Relaxed point defects in Bi4MgS7 (Cm)

Each is one defect in a periodic cell, named by the atoms that it adds and removes. Nearby atoms may have rearranged, and its site needn't be the most stable one. Unless it was free, the lattice is the bulk crystal's, which may come from another functional.

One Bi vacancy (Bi19Mg5S35, net moment 1 μB), relaxed in r2SCAN+rVV10:
59
Lattice="6.443 -9.8687 -0.001 0 19.7373 0 -16.0863 19.7373 11.591" pbc="T T T"
Bi 6.374 6.14 0.007
S 1.865 9.871 0.297
S 2.044 2.178 0.426
S 1.815 5.964 0.621
S 1.852 13.651 0.594
S 0.875 -1.009 0.911
Bi 3.437 11.781 1.433
Bi 3.461 7.86 1.586
Bi 3.441 4.03 1.795
Bi 3.367 0.211 1.897
Bi 3.582 -4.059 1.974
S -0.508 19.535 2.076
S -1.14 11.869 2.44
S -1.181 3.936 2.469
S -1.235 7.908 2.484
S -1.131 15.926 2.452
S -4.193 7.928 4.338
S -4.177 11.84 4.314
S -4.15 23.723 4.349
S -4.147 15.791 4.362
S -4.075 19.744 4.37
Bi -5.925 9.893 4.998
Bi -5.853 17.793 4.992
Bi -5.852 21.694 4.986
Bi -5.915 25.649 5.011
Bi -5.92 13.879 5.071
S -7.774 15.8 6.182
S -7.781 19.759 6.185
S -7.774 23.696 6.181
S -7.842 27.656 6.16
S -7.809 11.85 6.258
Mg -3.13 7.923 6.635
Mg -3.128 11.864 6.619
Mg -3.135 3.974 6.656
Mg -3.145 15.772 6.683
Mg -3.117 19.764 6.761
S -4.799 5.924 7.381
S -4.814 9.888 7.352
S -4.784 13.841 7.396
S -4.828 17.76 7.399
S -4.819 21.727 7.379
Bi -6.797 7.966 8.556
Bi -6.724 23.695 8.631
Bi -6.712 15.854 8.668
Bi -6.794 19.765 8.678
Bi -6.881 11.784 8.76
S -8.579 17.764 8.946
S -8.572 21.749 8.924
S -8.578 13.85 8.971
S -8.534 25.681 8.976
S -8.594 9.838 9.125
S -11.554 27.544 10.82
S -11.403 31.529 10.799
S -11.705 15.822 11.034
S -11.719 19.656 11.019
S -11.403 23.883 11.002
Bi -9.703 13.683 11.513
Bi -9.749 21.723 11.533
Bi -9.857 17.731 11.584
